Relaxed structures from a DFT study of these cases:
- the reaction HfCp(NMe2)3 → Hf(C5H5)(NMe2)2* + NMe2* (HfCp(NMe2)3 = (cyclopentadienyl)tris(dimethylamido)hafnium) on amorphous TiO2 with 4.1 OH per nm²
- the reaction O-H* + HfCp(NMe2)3 → O-Hf(C5H5)(NMe2)2* + HNMe2 (HfCp(NMe2)3 = (cyclopentadienyl)tris(dimethylamido)hafnium) on amorphous TiO2 with 4.1 OH per nm²
- (cyclopentadienyl)tris(dimethylamido)hafnium adsorbed on amorphous TiO2 with 4.1 OH per nm²

They can include metastable forms and reference structures, such as a clean host or a free molecule. Learned potentials proposed many of the starting structures, and made any amorphous part.

A slab (C9H22HfN2O75Ti36), relaxed in r2SCAN+rVV10 with the first 47 atoms held:
145
Lattice="13 0 0 -6.5 11.2583 0 0 0 32.5" pbc="T T F"
O 7.145 3.862 6
O -3.152 5.491 6.403
O 4.19 3.112 6.476
O 3.922 0.177 6.751
Ti 8.773 4.061 6.781
O -2.293 8.465 6.923
O 9.6 2.466 7.042
Ti 5.65 3.967 7.07
Ti -2.344 6.75 7.476
Ti 3.905 1.723 7.724
O 5.365 5.664 7.66
Ti -2.189 10.043 7.885
O -0.652 6.258 7.987
Ti 9.406 1.253 8.396
O 8.118 4.448 8.43
O 4.618 8.38 8.356
O 4.009 11.092 8.418
O 5.609 2.754 8.466
O 7.615 0.843 8.588
O 2.293 1.978 8.579
O -0.467 9.516 8.633
O -3.709 9.711 8.83
Ti 5.281 6.845 9.042
O 4.681 0.531 9.054
O -3.212 6.684 9.059
O 7.301 7.459 9.077
O 1.489 4.777 9.332
O 6.505 10.214 9.358
Ti 4.756 9.804 9.48
Ti 6.247 1.338 9.596
Ti 8.244 5.801 9.605
Ti 0.102 5.889 9.558
Ti -5.104 9.102 9.731
O 9.808 2.031 9.946
O 3.756 6.204 9.909
Ti 1.299 1.832 10.098
Ti 0.307 9.35 10.187
O 2.165 9.78 10.227
O -0.526 1.768 10.281
O 6.402 5.481 10.282
O 0.693 7.411 10.531
Ti 2.87 4.807 10.566
O -1.097 5.112 10.661
O 4.293 3.589 10.766
O 5.373 8.192 10.752
O -0.17 11.157 10.923
O 1.778 0.325 10.963
O 6.774 2.57 11.088
Ti 10.986 1.422 11.193
O 8.89 5.029 11.152
O 1.814 3.081 11.337
O -1.383 8.985 11.262
O 4.394 10.721 11.276
Ti 5.805 4.259 11.448
O -4.398 8.771 11.428
Ti -2.462 4.951 11.825
Ti 2.666 10.12 11.95
O 10.688 3.056 12.138
O 1.955 5.514 12.097
O 8.779 0.716 12.153
Ti 1.499 7.295 12.309
Ti -2.83 8.586 12.314
O 4.676 5.589 12.372
Ti 5.065 7.502 12.356
O 3.121 8.121 12.362
O 0.945 9.333 12.423
O -2.47 6.768 12.497
Ti 2.161 0.092 12.727
Ti 7.451 1.812 12.68
Ti -0.739 10.372 12.669
O -2.695 10.606 12.743
O 6.791 7.002 12.984
O 11.902 1.197 13.085
Ti 1.869 3.399 13.202
O 6.311 3.904 13.333
O 6.279 0.709 13.493
O 5.439 8.996 13.453
O 2.172 1.656 13.586
O -5.601 10.364 13.603
O -2.251 4.752 13.784
Ti -1.474 3.016 13.867
O 0.245 3.678 13.909
O 0.513 6.867 13.888
O -1.142 9.087 13.938
Ti 5.411 10.818 13.903
H 0.29 5.927 13.986
O -3.811 8.209 14.027
Ti 7.308 8.392 13.985
O 3.477 10.518 14.02
O 8.36 2.593 14.138
O 3.216 4.066 14.241
Ti 4.764 4.955 14.202
Ti -3.014 6.446 14.379
O 4.402 6.705 14.678
O 8.445 5.629 15.005
H 7.085 0.374 15.055
Ti 7.455 4.149 15.058
O 10.792 2.444 15.389
Ti -0.35 8.214 15.394
O 1.38 8.953 15.363
O -1.821 6.908 15.535
Ti 2.707 10.09 15.634
O 7.855 0.369 15.654
O 5.838 4.624 15.705
O 6.742 8.19 15.697
O 5.786 11.132 15.654
Ti 9.065 1.899 15.806
H 0.877 4.935 15.998
Ti 5.037 7.611 16.137
H 6.277 10.427 16.103
H -0.846 5.077 16.387
H 2.389 6.555 16.506
O 3.977 9.022 16.451
O 8.19 3.234 16.552
O 9.851 0.386 16.834
H 10.824 0.367 16.828
C 0.158 5.257 16.76
O -0.981 9.111 16.834
N 0.365 6.673 17.082
C 1.795 6.824 17.39
H -3.939 7.311 17.406
H 5.418 5.683 17.457
H 0.328 4.627 17.643
O 5.068 6.575 17.612
H 2.046 7.842 17.67
H -2.534 5.09 17.938
H 2.096 6.158 18.207
H 0.813 10.17 18.158
C -3.368 7.119 18.304
Hf -0.96 7.843 18.308
C -2.612 5.955 18.578
H 2.201 9.61 19.123
C 1.126 9.842 19.151
C -3.216 8.003 19.396
H -3.65 8.989 19.482
N 0.347 8.69 19.598
H 0.993 10.691 19.836
C -2.012 6.111 19.854
H -1.376 5.389 20.347
C -2.385 7.377 20.359
C 0.737 8.322 20.944
H 1.816 8.126 20.993
H 0.222 7.421 21.274
H -2.08 7.807 21.299
H 0.52 9.128 21.66

A slab (C11H29HfN3O75Ti36), relaxed in r2SCAN+rVV10 with the first 47 atoms held:
155
Lattice="13 0 0 -6.5 11.2583 0 0 0 32.5" pbc="T T F"
O 7.145 3.862 6
O -3.152 5.491 6.403
O 4.19 3.112 6.476
O 3.922 0.177 6.751
Ti 8.773 4.061 6.781
O -2.293 8.465 6.923
O 9.6 2.466 7.042
Ti 5.65 3.967 7.07
Ti -2.344 6.75 7.476
Ti 3.905 1.723 7.724
O 5.365 5.664 7.66
Ti -2.189 10.043 7.885
O -0.652 6.258 7.987
Ti 9.406 1.253 8.396
O 8.118 4.448 8.43
O 4.618 8.38 8.356
O 4.009 11.092 8.418
O 5.609 2.754 8.466
O 7.615 0.843 8.588
O 2.293 1.978 8.579
O -0.467 9.516 8.633
O -3.709 9.711 8.83
Ti 5.281 6.845 9.042
O 4.681 0.531 9.054
O -3.212 6.684 9.059
O 7.301 7.459 9.077
O 1.489 4.777 9.332
O 6.505 10.214 9.358
Ti 4.756 9.804 9.48
Ti 6.247 1.338 9.596
Ti 8.244 5.801 9.605
Ti 0.101 5.889 9.558
Ti -5.105 9.102 9.731
O 9.809 2.031 9.945
O 3.756 6.204 9.909
Ti 1.299 1.832 10.098
Ti 0.307 9.35 10.187
O 2.165 9.78 10.227
O -0.526 1.768 10.281
O 6.402 5.481 10.282
O 0.693 7.411 10.531
Ti 2.87 4.807 10.566
O -1.097 5.112 10.661
O 4.293 3.589 10.766
O 5.373 8.192 10.752
O -0.17 11.157 10.923
O 1.778 0.325 10.963
O 6.771 2.571 11.089
Ti 10.986 1.435 11.199
O 8.913 5.056 11.16
O 1.818 3.076 11.339
O -1.382 8.974 11.272
O 4.394 10.733 11.264
Ti 5.8 4.261 11.448
O -4.409 8.763 11.437
Ti -2.445 4.974 11.852
Ti 2.681 10.115 11.94
O 8.785 0.705 12.149
O 1.955 5.518 12.094
O 10.684 3.074 12.161
Ti 1.5 7.294 12.289
Ti 5.052 7.504 12.35
Ti -2.836 8.575 12.323
O 4.654 5.589 12.36
O 3.123 8.126 12.35
O 0.952 9.318 12.415
O -2.448 6.772 12.544
Ti 2.175 0.079 12.723
Ti 7.438 1.776 12.664
Ti -0.729 10.313 12.702
O -2.696 10.573 12.769
O 6.769 6.971 12.977
O 11.922 1.2 13.079
Ti 1.893 3.366 13.208
O 6.282 3.907 13.332
O 5.458 9.013 13.407
O 6.284 0.672 13.507
O 2.223 1.633 13.595
O -5.578 10.362 13.621
O -2.165 4.791 13.827
O 0.449 6.847 13.832
Ti -1.464 3.023 13.876
O 0.276 3.63 13.916
Ti 5.453 10.831 13.907
H 0.331 5.893 13.977
O -3.814 8.194 14.04
Ti 7.299 8.371 13.952
O -1.125 9.045 13.964
O 3.517 10.539 14.016
O 8.337 2.582 14.11
Ti 4.745 4.983 14.193
O 3.218 4.062 14.253
Ti -2.978 6.466 14.45
O 4.354 6.728 14.664
H 7.125 0.362 14.984
Ti 7.433 4.154 15.014
O 8.48 5.607 14.951
O 1.447 8.967 15.258
O 10.763 2.441 15.371
Ti -0.181 8.136 15.402
O 7.86 0.358 15.632
O 6.71 8.15 15.64
Ti 2.763 10.118 15.623
O 5.847 4.695 15.684
O -1.916 6.997 15.743
O 5.807 11.158 15.657
Ti 9.037 1.906 15.792
H 1.182 5.136 15.795
H -0.587 5.085 16.043
Ti 5.022 7.599 16.136
H 6.308 10.486 16.143
O 4.003 9.044 16.446
H -3.791 9.246 16.369
O 8.113 3.226 16.513
C 0.362 5.375 16.487
H -1.342 9.999 16.712
O 9.839 0.41 16.834
N 0.385 6.798 16.806
H 10.81 0.419 16.873
H 2.487 6.765 16.868
O -0.826 9.203 16.861
H 8.33 6.836 17.117
H 0.519 4.769 17.381
C -3.783 8.858 17.377
H 5.42 5.692 17.507
C 1.643 7.072 17.497
O 5.071 6.588 17.626
H 9.517 5.042 17.665
H 1.751 8.124 17.741
H 10.707 3.747 17.751
C -4.218 7.568 17.766
Hf -1.698 7.521 18.078
C 10.272 4.594 18.308
H 1.702 6.502 18.43
C -3.298 9.517 18.527
H 0.579 9.726 18.625
H -2.866 10.508 18.568
N -1.705 5.541 18.687
H -0.35 3.954 19.047
H 9.756 4.165 19.184
C -3.999 7.437 19.156
C -0.724 4.877 19.517
N -0.452 8.162 19.592
C -3.434 8.642 19.624
C 0.421 9.317 19.622
H 0.127 5.526 19.721
H 8.774 6.568 19.753
H 1.404 9.066 20.05
H 0 10.12 20.249
H -1.159 4.573 20.483
H -3.139 8.852 20.64
H -1.421 6.918 20.996
C -0.683 7.719 20.954
H 0.243 7.345 21.417
H -1.044 8.545 21.589
